Relaxed structures: In0.1875Al0.0625Ga0.75As/Al0.375Ga0.625As0.75Sb0.25 on GaAs(001)

Each layer is strained to the substrate's lattice, and an alloy is one quasirandom cell.

A superlattice of the two layers (Al12As43Ga31In5Sb5), relaxed in r2SCAN:
96
Lattice="7.9917 0 0 0 7.9917 0 0 0 35.0977" pbc="T T T"
In 0.036 0.019 0.661
Ga 3.97 0.026 0.712
Ga 0.002 3.972 0.691
Ga 4.001 3.98 0.701
As 5.989 3.907 2.086
As 2.014 3.992 2.139
As 5.917 0.102 2.154
As 2.083 7.988 2.258
Ga 2.028 2.03 3.625
Ga 5.959 2.028 3.626
Ga 2.041 5.956 3.63
In 5.971 5.978 3.626
As 7.988 2.091 4.998
As 3.993 2.011 5.107
As 0.102 5.898 5.086
As 3.914 5.993 5.19
In 0.011 0.021 6.562
Ga 3.976 0.021 6.577
Al 0.015 3.975 6.553
Ga 3.983 3.984 6.56
As 2.01 3.978 7.989
As 5.982 3.993 7.969
As 2.085 0.008 8.102
As 5.899 7.991 8.083
Ga 2.032 2.028 9.449
Ga 2.033 5.956 9.449
Ga 5.95 2.031 9.453
Ga 5.952 5.955 9.453
As 0.01 2.078 10.792
As 0.001 5.906 10.812
As 3.974 2.014 10.918
As 3.988 5.976 10.938
In 0.016 0.008 12.339
Ga 3.976 0.013 12.348
Ga 0.03 3.978 12.305
Ga 3.966 3.982 12.359
As 6.006 3.911 13.682
As 5.898 0.09 13.82
As 1.987 3.993 13.818
As 2.086 7.984 13.902
Ga 5.978 2.055 15.244
Ga 2.01 2.012 15.286
In 5.981 5.943 15.263
Ga 2.015 5.97 15.297
As 4.012 2.04 16.717
As 7.972 2.016 16.68
As 0.08 5.975 16.78
As 3.918 5.956 16.818
Al 4.075 0.024 18.12
Al 7.906 0.022 18.104
Ga 0.022 3.97 18.184
Ga 3.969 3.972 18.235
As 5.999 0.002 19.626
As 6.009 3.993 19.598
Sb 1.986 0.021 19.659
As 1.979 3.976 19.678
Al 6.007 2.022 21.044
Al 6.006 5.969 21.041
Ga 1.981 2.078 21.199
Al 1.98 5.902 21.172
As 4.038 2.036 22.506
As 4.032 5.956 22.496
As 7.944 2.034 22.565
As 7.949 5.96 22.553
Ga 4.068 0.002 23.862
Ga 7.896 0.001 23.94
Ga 4.013 3.995 23.969
Ga 7.973 3.997 24.042
Sb 2.023 0 25.431
As 5.947 0.002 25.412
As 2.036 3.999 25.431
As 5.956 3.999 25.422
Ga 5.923 2.018 26.836
Al 5.9 5.981 26.828
Ga 2.098 2.092 26.951
Ga 2.094 5.904 26.956
As 4.048 2.025 28.404
Sb 7.967 2.028 28.433
As 4.048 5.968 28.408
Sb 7.957 5.957 28.426
Al 4.087 0 29.802
Ga 4.038 3.996 29.884
Al 7.867 7.985 30.02
Ga 7.974 3.997 30.105
As 2.073 4.016 31.388
As 5.931 4 31.447
Sb 2.041 7.98 31.421
As 5.917 7.989 31.454
Al 5.951 2.013 32.871
Ga 2.05 2.106 32.892
Al 5.946 5.98 32.886
Al 2.045 5.881 32.957
As 0.009 2.108 34.22
As 7.977 5.881 34.265
As 3.993 2.011 34.36
As 4.012 5.99 34.405
